Relaxed structures from a DFT study of interstitial Se inside the layer in free-standing monolayer WSSe (Janus 2H)

They can include metastable forms and reference structures, such as a clean host or a free molecule. Learned potentials proposed many of the starting structures, and made any amorphous part.

A slab (S36Se37W36, charge -1, net moment 1 μB), relaxed in r2SCAN+rVV10:
109
Lattice="19.4011 0 0 -9.7005 16.8018 0 0 0 19" pbc="T T F"
Se 8.429 15.672 7.483
Se 14.531 4.814 7.64
Se 12.913 7.504 7.649
Se -4.844 10.272 7.624
Se -1.613 10.266 7.625
Se -6.433 13.05 7.641
Se -0.027 13.039 7.65
Se -3.234 13.063 7.623
Se 1.486 15.814 7.637
Se -1.658 15.87 7.646
Se 3.206 1.878 7.717
Se 6.461 1.887 7.679
Se 9.717 1.88 7.702
Se 1.603 4.633 7.725
Se 11.316 4.65 7.704
Se -1.615 4.705 7.705
Se 4.843 4.669 7.696
Se 8.081 4.67 7.692
Se -3.221 7.508 7.651
Se 0.016 7.467 7.667
Se 3.246 7.461 7.687
Se 6.462 7.474 7.696
Se 9.682 7.464 7.68
Se 1.626 10.254 7.666
Se 4.873 10.297 7.724
Se 8.063 10.286 7.716
Se 11.321 10.257 7.654
Se 3.202 13.047 7.703
Se 9.758 13.008 7.737
Se -8.003 15.851 7.737
Se -4.839 15.874 7.654
Se 12.981 1.842 7.83
Se 6.49 13.158 7.848
Se -0.071 1.804 7.852
Se 16.145 1.974 7.891
Se 4.762 15.831 7.899
W -4.85 8.438 9.34
W -1.608 8.435 9.347
W -6.438 11.188 9.344
W -3.229 11.201 9.325
W -0.024 11.179 9.346
W -4.823 13.985 9.343
W -1.647 13.985 9.338
W 4.851 2.803 9.394
W 8.08 2.8 9.387
W 11.321 2.799 9.42
W -0.004 5.641 9.4
W 3.23 5.602 9.396
W 6.464 5.603 9.39
W 9.699 5.606 9.388
W -3.242 5.705 9.394
W 12.918 5.687 9.381
W 1.618 8.401 9.37
W 4.848 8.404 9.396
W 8.083 8.4 9.394
W 11.316 8.412 9.361
W 9.745 11.132 9.403
W 3.196 11.185 9.399
W -7.976 13.94 9.397
W 1.524 13.96 9.391
W -6.385 16.799 9.405
W -3.242 16.799 9.36
W -0.079 16.775 9.377
W 1.617 2.786 9.453
W -1.618 2.987 9.52
W 14.554 3.16 9.469
W 6.482 11.208 9.451
W 4.693 13.906 9.515
W 8.283 13.974 9.518
W -9.578 16.641 9.521
W 2.929 16.623 9.466
W 15.064 0.644 9.768
Se 7.396 16.268 9.793
S 12.998 1.833 10.929
S 3.263 1.865 10.948
S 6.469 1.859 10.908
S 9.683 1.855 10.92
S 1.614 4.686 10.937
S 4.851 4.671 10.921
S 8.082 4.669 10.915
S 11.318 4.689 10.921
S -0.001 7.515 10.903
S 3.227 7.472 10.916
S 6.465 7.466 10.921
S 9.709 7.471 10.909
S 12.929 7.54 10.896
S -3.228 7.567 10.896
S 1.576 10.246 10.903
S 8.101 10.244 10.947
S 11.375 10.238 10.908
S -4.828 10.28 10.874
S -1.633 10.279 10.879
S 4.834 10.262 10.936
S -6.375 13.016 10.908
S -3.23 13.046 10.874
S -0.081 13.017 10.894
S -4.793 15.835 10.908
S -1.679 15.838 10.894
S -0.012 1.834 10.971
S -1.612 4.849 10.991
S 14.516 4.938 11.008
S 9.872 12.93 10.958
S 3.081 12.976 10.989
S 6.491 13.094 10.97
S -7.877 15.789 10.96
S 1.369 15.767 11.004
S 16.139 2.281 11.166
S 4.475 15.693 11.16
S 8.706 15.508 11.517

A slab (S36Se37W36, charge -1, net moment 3 μB), relaxed in r2SCAN+rVV10:
109
Lattice="19.4011 0 0 -9.7005 16.8018 0 0 0 19" pbc="T T F"
Se -7.479 15.786 7.434
Se 7.48 15.788 7.435
Se 9.701 12.857 7.617
Se -6.26 12.925 7.703
Se 6.261 12.927 7.703
Se 8.042 10.182 7.814
Se 11.36 10.181 7.813
Se 6.449 7.423 7.928
Se 9.701 7.421 7.916
Se 12.953 7.423 7.927
Se -4.779 10.198 7.879
Se -1.589 10.243 7.931
Se 1.591 10.243 7.932
Se 4.781 10.199 7.879
Se -3.144 13.048 7.896
Se 3.146 13.049 7.897
Se 0.001 13.06 7.946
Se -4.711 15.893 7.903
Se 4.712 15.893 7.903
Se 3.218 1.949 8.005
Se 6.477 1.882 7.997
Se 9.701 1.871 7.999
Se 12.924 1.882 7.997
Se 16.183 1.95 8.003
Se 8.083 4.65 7.977
Se 11.318 4.65 7.977
Se -1.608 4.677 8.031
Se 1.609 4.677 8.032
Se 4.848 4.665 7.99
Se 14.554 4.665 7.989
Se -3.211 7.445 7.952
Se 3.213 7.445 7.953
Se 0.001 7.453 7.978
Se -1.582 15.877 7.968
Se 1.583 15.877 7.969
Se 0.001 1.861 8.174
Se 9.701 15.43 8.54
W -7.85 13.916 9.292
W 7.852 13.917 9.292
W 9.701 11.145 9.442
W -6.428 11.168 9.508
W 6.43 11.17 9.508
W -4.806 13.958 9.538
W 4.808 13.96 9.538
W -4.841 8.388 9.622
W 4.842 8.389 9.623
W 8.077 8.391 9.586
W 11.325 8.39 9.586
W -3.212 11.187 9.602
W 0.001 11.193 9.642
W 3.213 11.188 9.603
W -1.596 13.993 9.647
W 1.598 13.993 9.648
W -6.39 16.796 9.567
W 6.391 16.797 9.566
W 4.862 2.813 9.698
W 8.09 2.805 9.694
W 11.312 2.805 9.694
W 14.54 2.813 9.697
W -3.246 5.632 9.69
W 0 5.643 9.722
W 3.247 5.633 9.691
W 6.473 5.602 9.669
W 9.701 5.599 9.658
W 12.929 5.602 9.668
W -1.615 8.409 9.658
W 1.617 8.409 9.659
W -3.18 16.793 9.676
W 0.001 16.798 9.69
W 3.182 16.793 9.677
W -1.625 2.884 9.792
W 1.625 2.884 9.794
W 0.004 0.406 10.155
S 9.701 13.142 10.767
S 8.101 10.312 11.037
S 11.301 10.311 11.037
S -6.459 13.033 11.023
S 6.461 13.035 11.024
S -7.974 15.753 11.025
S 7.978 15.757 11.023
S 9.701 7.503 11.138
S -4.863 10.278 11.108
S 4.865 10.279 11.109
S -3.244 13.05 11.133
S 3.246 13.051 11.133
S -4.834 15.816 11.116
S 4.837 15.817 11.117
S 3.269 1.816 11.203
S 16.132 1.817 11.201
S 6.478 1.859 11.219
S 9.701 1.866 11.226
S 12.924 1.859 11.219
S 4.867 4.688 11.219
S 8.091 4.686 11.207
S 11.311 4.686 11.206
S 14.535 4.688 11.218
S -3.248 7.509 11.194
S 0 7.522 11.217
S 3.25 7.51 11.194
S 6.48 7.498 11.158
S 12.922 7.497 11.158
S -1.625 10.281 11.171
S 1.626 10.282 11.172
S 0.001 13.049 11.183
S -1.604 15.84 11.212
S 1.605 15.84 11.213
S -1.654 4.777 11.264
S 1.654 4.778 11.265
S -0.002 2.262 11.566

A slab (S36Se37W36, charge -1, net moment 1 μB), relaxed in r2SCAN+rVV10:
109
Lattice="19.4011 0 0 -9.7005 16.8018 0 0 0 19" pbc="T T F"
Se -7.475 15.789 7.426
Se 7.475 15.788 7.426
Se 9.701 12.852 7.638
Se -6.263 12.93 7.721
Se 6.263 12.93 7.721
Se 8.043 10.182 7.833
Se 11.359 10.183 7.833
Se 6.449 7.425 7.945
Se 9.701 7.423 7.934
Se 12.952 7.425 7.945
Se -4.781 10.201 7.897
Se -1.591 10.243 7.948
Se 1.591 10.243 7.948
Se 4.781 10.2 7.897
Se -3.146 13.049 7.912
Se 3.146 13.048 7.911
Se -4.716 15.894 7.92
Se 4.716 15.894 7.92
Se 3.222 1.949 8.015
Se 6.479 1.883 8.011
Se 9.701 1.872 8.013
Se 12.922 1.883 8.011
Se 16.18 1.949 8.016
Se -1.61 4.675 8.047
Se 1.61 4.675 8.047
Se 4.849 4.668 8.003
Se 8.084 4.652 7.993
Se 11.318 4.652 7.993
Se 14.552 4.668 8.003
Se -3.212 7.446 7.969
Se 3.212 7.446 7.969
Se 0 7.452 7.994
Se 0 13.06 7.961
Se -1.583 15.877 7.983
Se 1.583 15.877 7.982
Se 0 1.864 8.177
Se 9.701 15.43 8.555
W -7.854 13.924 9.306
W 7.854 13.923 9.305
W 9.701 11.144 9.463
W -6.43 11.172 9.526
W 6.43 11.171 9.526
W 3.306 -0.001 9.583
W 16.095 -0.001 9.583
W -4.842 8.389 9.64
W 4.842 8.389 9.64
W 8.076 8.392 9.605
W 11.325 8.392 9.605
W -3.213 11.189 9.619
W 3.213 11.188 9.619
W -4.807 13.961 9.554
W 4.807 13.96 9.554
W 4.864 2.816 9.711
W 8.09 2.806 9.709
W 11.311 2.806 9.709
W 14.538 2.816 9.711
W -3.248 5.632 9.706
W 0 5.639 9.736
W 3.248 5.632 9.706
W 6.473 5.603 9.685
W 9.701 5.601 9.676
W 12.928 5.603 9.685
W -1.616 8.408 9.675
W 1.616 8.408 9.675
W 0 11.193 9.657
W -1.598 13.994 9.663
W 1.598 13.994 9.663
W -3.181 16.794 9.691
W 0 16.798 9.704
W 3.181 16.794 9.691
W -1.629 2.875 9.803
W 1.63 2.875 9.803
W -0.001 0.398 10.15
S 9.7 13.143 10.787
S -6.463 13.04 11.038
S 6.463 13.039 11.037
S -7.974 15.762 11.039
S 7.974 15.761 11.039
S -4.864 10.28 11.125
S 4.864 10.28 11.125
S 8.099 10.313 11.057
S 11.302 10.313 11.057
S -3.245 13.052 11.149
S 3.245 13.052 11.149
S -4.837 15.82 11.131
S 4.837 15.819 11.131
S 3.274 1.818 11.217
S 16.127 1.818 11.217
S 6.477 1.861 11.233
S 9.701 1.866 11.241
S 12.925 1.86 11.233
S 4.867 4.688 11.234
S 8.091 4.686 11.223
S 11.311 4.686 11.223
S 14.535 4.688 11.234
S -3.248 7.508 11.21
S 0 7.519 11.232
S 3.248 7.508 11.21
S 6.479 7.498 11.176
S 9.701 7.504 11.157
S 12.922 7.498 11.176
S -1.625 10.281 11.188
S 1.625 10.281 11.188
S 0 13.051 11.197
S -1.605 15.841 11.227
S 1.605 15.841 11.227
S -1.654 4.77 11.277
S 1.654 4.77 11.277
S 0 2.249 11.574

A slab (S36Se37W36, charge -1, net moment 3 μB), relaxed in HSE06:
109
Lattice="19.3317 0 0 -9.6658 16.7417 0 0 0 19" pbc="T T F"
Se -7.457 15.729 7.445
Se 7.458 15.729 7.446
Se 9.666 12.814 7.627
Se -6.23 12.88 7.702
Se 6.23 12.88 7.702
Se 8.013 10.145 7.813
Se 11.319 10.145 7.813
Se -3.2 7.419 7.95
Se 3.201 7.419 7.95
Se 6.425 7.396 7.926
Se 9.666 7.394 7.916
Se 12.907 7.396 7.926
Se -4.761 10.161 7.877
Se -1.583 10.207 7.929
Se 1.584 10.207 7.929
Se 4.761 10.161 7.877
Se -3.13 13.002 7.896
Se 0 13.015 7.947
Se 3.131 13.002 7.897
Se -4.691 15.838 7.908
Se 4.692 15.838 7.908
Se 3.207 1.944 8.007
Se 6.455 1.875 8
Se 9.666 1.865 8.002
Se 12.877 1.875 8
Se 16.125 1.944 8.007
Se 4.832 4.648 7.989
Se 8.055 4.633 7.979
Se 11.277 4.633 7.978
Se 14.5 4.648 7.989
Se -1.603 4.661 8.029
Se 1.604 4.661 8.029
Se 0 7.427 7.974
Se -1.576 15.821 7.973
Se 1.576 15.821 7.973
Se 0 1.854 8.181
Se 9.666 15.366 8.555
W -7.821 13.862 9.286
W 7.821 13.863 9.287
W 9.666 11.104 9.438
W -6.403 11.127 9.502
W 6.404 11.127 9.502
W -4.784 13.908 9.535
W 4.785 13.908 9.535
W -4.824 8.358 9.616
W 4.824 8.358 9.616
W 8.047 8.361 9.581
W 11.285 8.361 9.581
W -3.199 11.147 9.597
W 3.2 11.147 9.597
W 0 11.152 9.636
W -1.591 13.943 9.645
W 1.591 13.943 9.645
W -6.366 16.736 9.563
W 6.367 16.736 9.564
W 4.845 2.803 9.695
W 8.061 2.796 9.693
W 11.271 2.796 9.693
W 14.487 2.803 9.695
W -3.235 5.614 9.684
W 0 5.624 9.714
W 3.236 5.614 9.684
W 6.45 5.583 9.664
W 9.666 5.58 9.655
W 12.882 5.583 9.664
W -1.61 8.379 9.651
W 1.61 8.379 9.651
W -3.169 16.734 9.676
W 0 16.738 9.69
W 3.17 16.734 9.675
W -1.623 2.878 9.788
W 1.624 2.878 9.788
W 0.001 0.403 10.161
S 9.666 13.097 10.756
S 8.07 10.275 11.029
S 11.262 10.275 11.028
S -6.434 12.985 11.014
S 6.434 12.985 11.014
S -7.942 15.684 11.016
S 7.943 15.685 11.017
S 6.456 7.472 11.149
S 9.666 7.478 11.13
S 12.876 7.472 11.149
S -4.845 10.241 11.099
S 4.846 10.241 11.099
S -3.231 13.001 11.126
S 3.232 13.001 11.127
S -4.819 15.758 11.109
S 4.819 15.758 11.11
S 3.259 1.809 11.194
S 16.073 1.809 11.194
S 6.454 1.853 11.214
S 9.666 1.861 11.221
S 12.878 1.853 11.214
S 4.849 4.673 11.21
S 8.062 4.671 11.2
S 11.27 4.671 11.2
S 14.483 4.673 11.21
S -3.237 7.483 11.184
S 0 7.496 11.206
S 3.237 7.483 11.184
S -1.619 10.243 11.162
S 1.62 10.243 11.162
S 0 13.001 11.176
S -1.599 15.782 11.208
S 1.599 15.782 11.208
S -1.647 4.765 11.255
S 1.648 4.765 11.255
S 0 2.269 11.555

A slab (S36Se37W36, charge -2), relaxed in r2SCAN+rVV10:
109
Lattice="19.4011 0 0 -9.7005 16.8018 0 0 0 19" pbc="T T F"
Se -4.831 10.262 7.536
Se -1.599 10.259 7.548
Se -3.218 13.056 7.536
Se 8.468 15.648 7.465
Se 3.187 1.877 7.647
Se 6.445 1.89 7.592
Se 9.698 1.888 7.611
Se 4.825 4.674 7.621
Se 8.062 4.681 7.604
Se 11.299 4.661 7.611
Se 14.524 4.775 7.576
Se -3.218 7.484 7.574
Se 0.015 7.454 7.601
Se 3.24 7.465 7.621
Se 6.45 7.487 7.621
Se 9.671 7.477 7.592
Se 12.917 7.495 7.558
Se 1.637 10.263 7.601
Se 8.053 10.305 7.647
Se 11.329 10.254 7.564
Se -6.42 13.042 7.554
Se -0.006 13.048 7.574
Se 1.511 15.84 7.576
Se -4.832 15.867 7.564
Se -1.649 15.871 7.559
Se 12.942 1.864 7.741
Se 1.586 4.619 7.666
Se -1.623 4.674 7.654
Se 4.877 10.321 7.666
Se 9.764 13.004 7.68
Se 3.226 13.072 7.654
Se -7.996 15.847 7.68
Se -0.098 1.773 7.815
Se 16.123 1.939 7.845
Se 6.5 13.201 7.815
Se 4.767 15.873 7.845
W -3.219 11.194 9.239
W 4.839 2.804 9.315
W 8.063 2.807 9.296
W 11.288 2.818 9.339
W -0.015 5.631 9.338
W 3.219 5.602 9.327
W 6.451 5.611 9.309
W 9.685 5.617 9.296
W -3.255 5.686 9.323
W 12.908 5.685 9.293
W -4.847 8.428 9.253
W -1.61 8.427 9.272
W 1.615 8.403 9.302
W 4.843 8.415 9.327
W 8.076 8.41 9.315
W 11.321 8.41 9.27
W 9.763 11.115 9.325
W -6.423 11.177 9.255
W -0.018 11.184 9.272
W 3.201 11.201 9.338
W -7.946 13.923 9.323
W -4.807 13.977 9.255
W -1.637 13.987 9.253
W 1.533 13.979 9.322
W -6.361 16.792 9.325
W -3.239 16.795 9.27
W -0.085 16.785 9.293
W 1.601 2.774 9.394
W 14.519 3.114 9.412
W 6.483 11.229 9.394
W 2.947 16.674 9.412
W -1.666 2.951 9.466
W 4.696 13.971 9.466
W 8.318 13.974 9.494
W -9.559 16.614 9.494
W 15.189 0.566 9.78
Se 7.429 16.247 9.881
S 6.462 1.858 10.82
S 9.655 1.865 10.834
S 4.845 4.672 10.844
S 8.072 4.675 10.826
S 11.297 4.709 10.834
S -0.008 7.512 10.833
S 3.222 7.475 10.847
S 6.461 7.471 10.844
S 9.707 7.478 10.82
S 12.93 7.536 10.808
S -3.235 7.555 10.817
S 11.395 10.225 10.824
S -4.817 10.27 10.787
S -1.63 10.277 10.8
S 1.576 10.254 10.833
S -6.344 12.998 10.826
S -3.217 13.04 10.787
S -0.076 13.027 10.817
S -4.774 15.824 10.824
S -1.678 15.839 10.808
S -0.031 1.821 10.92
S 3.264 1.858 10.875
S 12.916 1.878 10.853
S 1.605 4.679 10.874
S -1.63 4.832 10.921
S 14.489 4.929 10.921
S 8.108 10.248 10.875
S 4.836 10.274 10.874
S 9.919 12.892 10.89
S 3.085 12.999 10.92
S 6.492 13.119 10.92
S -7.821 15.768 10.89
S 1.36 15.793 10.921
S 16.073 2.318 11.135
S 4.413 15.727 11.135
S 8.899 15.398 11.535

A slab (S36Se37W36, charge -2, net moment 2 μB), relaxed in r2SCAN+rVV10:
109
Lattice="19.4011 0 0 -9.7005 16.8018 0 0 0 19" pbc="T T F"
Se -7.319 15.768 7.466
Se 7.321 15.768 7.466
Se 9.701 12.838 7.675
Se -6.23 12.921 7.778
Se 6.231 12.92 7.778
Se 8.036 10.174 7.909
Se 11.366 10.175 7.909
Se 9.701 7.419 8.043
Se -4.769 10.201 7.995
Se 4.77 10.2 7.995
Se -3.124 13.046 8.024
Se 3.125 13.046 8.024
Se -4.637 15.895 8.012
Se 4.638 15.895 8.012
Se 0.001 1.919 8.131
Se 6.502 1.878 8.136
Se 12.9 1.878 8.136
Se 3.254 1.954 8.066
Se 16.149 1.954 8.066
Se 8.089 4.649 8.118
Se 11.314 4.649 8.118
Se -1.619 4.697 8.103
Se 1.62 4.697 8.103
Se 4.862 4.672 8.102
Se 14.54 4.672 8.102
Se 6.449 7.425 8.051
Se 12.953 7.425 8.051
Se -3.214 7.452 8.067
Se 0.001 7.464 8.084
Se 3.215 7.452 8.067
Se -1.585 10.245 8.059
Se 1.586 10.245 8.059
Se 0.001 13.06 8.093
Se -1.562 15.875 8.12
Se 1.563 15.875 8.12
Se 9.701 1.87 8.157
Se 9.701 15.499 8.228
W -7.856 13.947 9.302
W 7.857 13.946 9.302
W 9.701 11.149 9.518
W -6.431 11.181 9.602
W 6.432 11.181 9.602
W -4.804 13.963 9.638
W 4.805 13.963 9.638
W -6.346 16.795 9.621
W 6.347 16.795 9.621
W -4.84 8.393 9.742
W 4.841 8.392 9.742
W 8.077 8.401 9.704
W 11.325 8.402 9.704
W -3.21 11.186 9.727
W 3.211 11.186 9.727
W 4.861 2.815 9.802
W 8.091 2.813 9.844
W 11.312 2.813 9.844
W 14.542 2.815 9.802
W -1.612 2.865 9.82
W 1.613 2.865 9.82
W -3.244 5.627 9.791
W 0.001 5.632 9.802
W 3.246 5.627 9.791
W 6.472 5.608 9.796
W 9.701 5.608 9.796
W 12.93 5.608 9.796
W -1.615 8.404 9.775
W 1.617 8.404 9.775
W 0.001 11.185 9.778
W -1.592 13.991 9.796
W 1.593 13.991 9.796
W -3.154 16.789 9.826
W 3.156 16.789 9.826
W 0.001 16.796 9.852
W 0.001 0.346 10.023
S 9.701 13.194 10.779
S -8.006 15.771 10.993
S 8.007 15.771 10.992
S 8.107 10.34 11.133
S 11.295 10.34 11.133
S -6.501 13.068 11.084
S 6.502 13.068 11.084
S -4.878 10.291 11.22
S 4.879 10.291 11.22
S -4.843 15.816 11.223
S 4.845 15.816 11.223
S 3.238 1.806 11.263
S 16.164 1.806 11.263
S -1.639 4.731 11.335
S 1.64 4.731 11.335
S 4.853 4.684 11.33
S 8.086 4.702 11.346
S 11.316 4.702 11.346
S 14.55 4.684 11.33
S -3.246 7.497 11.307
S 0.001 7.496 11.322
S 3.247 7.497 11.307
S 6.48 7.509 11.28
S 9.701 7.524 11.262
S 12.923 7.51 11.28
S -1.63 10.27 11.299
S 1.631 10.269 11.299
S -3.263 13.048 11.257
S 0.001 13.035 11.329
S 3.264 13.048 11.257
S 6.46 1.869 11.353
S 9.701 1.875 11.381
S 12.942 1.869 11.353
S -1.601 15.83 11.373
S 1.602 15.83 11.373
S 0.001 2.147 11.534

A slab (S36Se37W36, charge -2, net moment 2 μB), relaxed in HSE06:
109
Lattice="19.3317 0 0 -9.6658 16.7417 0 0 0 19" pbc="T T F"
Se -7.293 15.717 7.467
Se 7.293 15.718 7.468
Se 9.666 12.793 7.676
Se -6.195 12.877 7.773
Se 6.196 12.878 7.773
Se 8.006 10.138 7.904
Se 11.326 10.138 7.904
Se 6.425 7.398 8.047
Se 9.666 7.393 8.04
Se 12.907 7.398 8.048
Se -4.749 10.163 7.989
Se 4.75 10.164 7.989
Se -3.107 13.002 8.023
Se 3.108 13.002 8.023
Se -4.615 15.844 8.018
Se 4.615 15.844 8.018
Se 0 1.908 8.142
Se 6.48 1.873 8.139
Se 12.852 1.873 8.14
Se 3.242 1.95 8.069
Se 16.09 1.95 8.069
Se 8.06 4.633 8.118
Se 11.272 4.633 8.118
Se -1.614 4.681 8.1
Se 1.614 4.681 8.1
Se 4.846 4.655 8.101
Se 14.486 4.655 8.101
Se -3.203 7.426 8.063
Se 0 7.438 8.08
Se 3.203 7.427 8.063
Se -1.578 10.211 8.055
Se 1.579 10.211 8.055
Se 0 13.017 8.093
Se -1.556 15.822 8.125
Se 1.556 15.822 8.125
Se 9.666 1.865 8.162
Se 9.666 15.416 8.275
W -7.824 13.893 9.286
W 7.825 13.893 9.287
W 9.666 11.109 9.508
W -6.405 11.14 9.59
W 6.406 11.141 9.59
W -4.778 13.913 9.633
W 4.779 13.914 9.633
W -6.321 16.737 9.616
W 6.321 16.736 9.617
W -4.823 8.363 9.733
W 4.824 8.364 9.732
W 8.046 8.373 9.694
W 11.286 8.373 9.694
W -3.197 11.147 9.719
W 3.198 11.147 9.719
W 4.844 2.808 9.799
W 8.062 2.806 9.842
W 11.27 2.806 9.842
W 14.488 2.808 9.8
W -1.611 2.862 9.817
W 1.612 2.862 9.817
W -3.233 5.61 9.784
W 0 5.616 9.795
W 3.234 5.61 9.784
W 6.449 5.59 9.79
W 9.666 5.592 9.791
W 12.883 5.59 9.79
W -1.609 8.375 9.767
W 1.61 8.375 9.767
W 0 11.147 9.771
W -1.586 13.941 9.793
W 1.587 13.941 9.793
W -3.142 16.733 9.826
W 3.142 16.733 9.827
W 0 16.738 9.853
W 0 0.352 10.037
S 9.666 13.15 10.76
S -7.968 15.702 10.985
S 7.968 15.703 10.986
S 8.076 10.305 11.119
S 11.256 10.305 11.119
S -6.477 13.021 11.068
S 6.477 13.021 11.068
S -4.861 10.255 11.207
S 4.862 10.255 11.207
S -3.25 13 11.25
S 3.251 13 11.25
S -4.826 15.758 11.215
S 4.826 15.758 11.215
S 3.227 1.799 11.254
S 16.105 1.8 11.255
S 6.437 1.868 11.348
S 12.895 1.868 11.349
S -1.633 4.722 11.326
S 1.634 4.722 11.326
S 4.835 4.672 11.321
S 8.057 4.69 11.338
S 11.275 4.69 11.339
S 14.497 4.672 11.321
S -3.234 7.473 11.295
S 0 7.472 11.31
S 3.235 7.473 11.294
S 6.456 7.487 11.268
S 9.666 7.503 11.25
S 12.876 7.486 11.268
S -1.624 10.233 11.288
S 1.625 10.233 11.288
S 0 12.988 11.322
S 9.666 1.873 11.377
S -1.595 15.772 11.368
S 1.595 15.773 11.369
S 0 2.162 11.533

A slab (S36Se37W36), relaxed in r2SCAN+rVV10:
109
Lattice="19.4011 0 0 -9.7005 16.8018 0 0 0 19" pbc="T T F"
Se 0.001 1.867 6.886
Se 3.245 1.863 6.855
Se 6.471 1.866 6.87
Se 9.701 1.865 6.872
Se 12.93 1.865 6.869
Se 16.156 1.862 6.853
Se -1.619 4.68 6.853
Se 1.619 4.679 6.855
Se 4.851 4.667 6.869
Se 8.085 4.667 6.87
Se 11.317 4.667 6.87
Se 14.551 4.667 6.868
Se -3.234 7.472 6.868
Se 0 7.469 6.871
Se 3.235 7.471 6.869
Se 6.468 7.468 6.87
Se 9.701 7.467 6.87
Se 12.934 7.468 6.87
Se -4.849 10.268 6.871
Se -1.616 10.269 6.872
Se 1.617 10.269 6.872
Se 4.85 10.268 6.871
Se 8.084 10.267 6.87
Se 11.318 10.267 6.87
Se -6.463 13.065 6.869
Se -3.232 13.068 6.872
Se 0 13.068 6.874
Se 3.232 13.068 6.872
Se 6.464 13.065 6.869
Se 9.701 13.068 6.868
Se -8.074 15.86 6.855
Se -4.848 15.867 6.872
Se -1.616 15.867 6.873
Se 1.616 15.867 6.872
Se 4.849 15.867 6.872
Se 8.075 15.861 6.855
W 3.228 0.003 8.563
W 6.469 0.001 8.569
W 9.701 -0.001 8.571
W 12.933 0.001 8.569
W 16.173 0.003 8.562
W 1.646 2.817 8.551
W 4.851 2.796 8.564
W 8.084 2.801 8.569
W 11.317 2.801 8.569
W 14.551 2.795 8.563
W 17.755 2.817 8.551
W -3.229 5.603 8.563
W 0 5.594 8.563
W 3.23 5.603 8.564
W 6.468 5.601 8.567
W 9.701 5.6 8.568
W 12.934 5.6 8.567
W -4.851 8.401 8.568
W -1.618 8.402 8.568
W 1.619 8.401 8.568
W 4.851 8.401 8.568
W 8.084 8.401 8.568
W 11.318 8.401 8.568
W -6.467 11.201 8.569
W -3.232 11.201 8.571
W 0 11.201 8.572
W 3.233 11.201 8.57
W 6.468 11.201 8.569
W 9.701 11.201 8.567
W -8.079 14.003 8.564
W -4.85 14 8.569
W -1.617 14.001 8.572
W 1.617 14.001 8.572
W 4.85 14 8.569
W 8.08 14.004 8.564
W 9.7 16.768 8.552
S -0.002 1.868 10.046
S 3.232 1.869 10.095
S 6.467 1.868 10.098
S 9.701 1.867 10.099
S 12.935 1.867 10.097
S 16.169 1.869 10.094
S -1.618 4.664 10.094
S 1.619 4.664 10.095
S 4.848 4.666 10.094
S 8.084 4.668 10.098
S 11.318 4.668 10.098
S 14.554 4.666 10.093
S -3.234 7.467 10.097
S 0 7.462 10.095
S 3.234 7.467 10.097
S 6.468 7.467 10.098
S 9.701 7.467 10.098
S 12.934 7.466 10.098
S -4.85 10.267 10.099
S -1.616 10.266 10.101
S 1.617 10.266 10.101
S 4.851 10.267 10.099
S 8.085 10.268 10.098
S 11.317 10.268 10.098
S -6.468 13.068 10.098
S -3.234 13.068 10.101
S 0 13.068 10.102
S 3.235 13.068 10.101
S 6.468 13.068 10.098
S 9.701 13.07 10.094
S -8.087 15.868 10.095
S -4.855 15.871 10.095
S -1.617 15.869 10.102
S 1.618 15.869 10.101
S 4.856 15.871 10.095
S 8.087 15.868 10.095
Se -0.007 1.872 12.147

A slab (S36Se37W36), relaxed in HSE06:
109
Lattice="19.3317 0 0 -9.6658 16.7417 0 0 0 19" pbc="T T F"
Se 0.001 1.86 6.885
Se 3.232 1.857 6.853
Se 6.447 1.859 6.863
Se 9.665 1.859 6.864
Se 12.884 1.859 6.861
Se 16.1 1.855 6.851
Se 14.5 4.649 6.862
Se -1.612 4.661 6.851
Se 1.613 4.66 6.852
Se 4.833 4.65 6.863
Se 8.055 4.65 6.862
Se 11.277 4.65 6.862
Se -3.222 7.444 6.861
Se 0.001 7.442 6.864
Se 3.223 7.444 6.861
Se 6.444 7.441 6.861
Se 9.666 7.44 6.861
Se 12.888 7.44 6.861
Se -4.832 10.231 6.863
Se -1.61 10.232 6.863
Se 1.611 10.232 6.863
Se 4.833 10.231 6.862
Se 8.055 10.231 6.861
Se 11.278 10.231 6.861
Se -6.441 13.019 6.862
Se -3.221 13.021 6.863
Se 0 13.021 6.864
Se 3.221 13.021 6.863
Se 6.441 13.019 6.862
Se 9.666 13.022 6.862
Se -8.047 15.805 6.853
Se -4.832 15.811 6.865
Se -1.611 15.811 6.864
Se 1.61 15.811 6.863
Se 4.832 15.811 6.865
Se 8.048 15.805 6.852
W 1.638 2.806 8.548
W 17.693 2.806 8.546
W 9.666 16.71 8.548
W 3.217 0.003 8.555
W 6.445 0.001 8.558
W 9.666 -0.001 8.558
W 12.886 0 8.556
W 16.114 0.002 8.554
W 4.834 2.786 8.555
W 8.055 2.791 8.557
W 11.276 2.791 8.556
W 14.498 2.785 8.554
W -3.217 5.583 8.553
W 0.001 5.575 8.554
W 3.219 5.584 8.554
W 6.444 5.581 8.555
W 9.666 5.58 8.555
W 12.888 5.58 8.555
W -4.833 8.371 8.556
W -1.612 8.372 8.556
W 1.613 8.372 8.556
W 4.834 8.371 8.556
W 8.055 8.371 8.555
W 11.277 8.371 8.555
W -6.444 11.16 8.556
W -3.221 11.161 8.557
W 0 11.161 8.557
W 3.222 11.161 8.557
W 6.444 11.16 8.556
W 9.666 11.161 8.554
W -4.833 13.95 8.557
W 4.833 13.95 8.557
W -8.051 13.953 8.554
W -1.611 13.951 8.558
W 1.611 13.951 8.557
W 8.051 13.953 8.554
S -0.002 1.861 10.043
S 3.223 1.862 10.084
S 6.445 1.861 10.084
S 9.666 1.86 10.083
S 12.887 1.86 10.082
S 16.109 1.861 10.083
S 14.501 4.649 10.079
S -1.613 4.65 10.082
S 1.613 4.65 10.083
S 4.832 4.65 10.08
S 8.055 4.651 10.082
S 11.278 4.651 10.082
S -3.222 7.441 10.082
S 0.001 7.438 10.08
S 3.223 7.442 10.082
S 6.445 7.44 10.082
S 9.666 7.441 10.081
S 12.888 7.44 10.082
S -4.833 10.23 10.082
S -1.611 10.231 10.084
S 1.611 10.231 10.084
S 4.834 10.231 10.082
S 8.056 10.231 10.081
S 11.277 10.231 10.081
S -6.444 13.02 10.083
S -3.222 13.021 10.084
S 0 13.021 10.084
S 3.222 13.021 10.084
S 6.444 13.02 10.082
S 9.666 13.022 10.079
S -8.056 15.809 10.083
S -4.836 15.813 10.082
S -1.611 15.811 10.085
S 1.611 15.811 10.084
S 4.836 15.813 10.08
S 8.056 15.809 10.083
Se -0.007 1.867 12.149
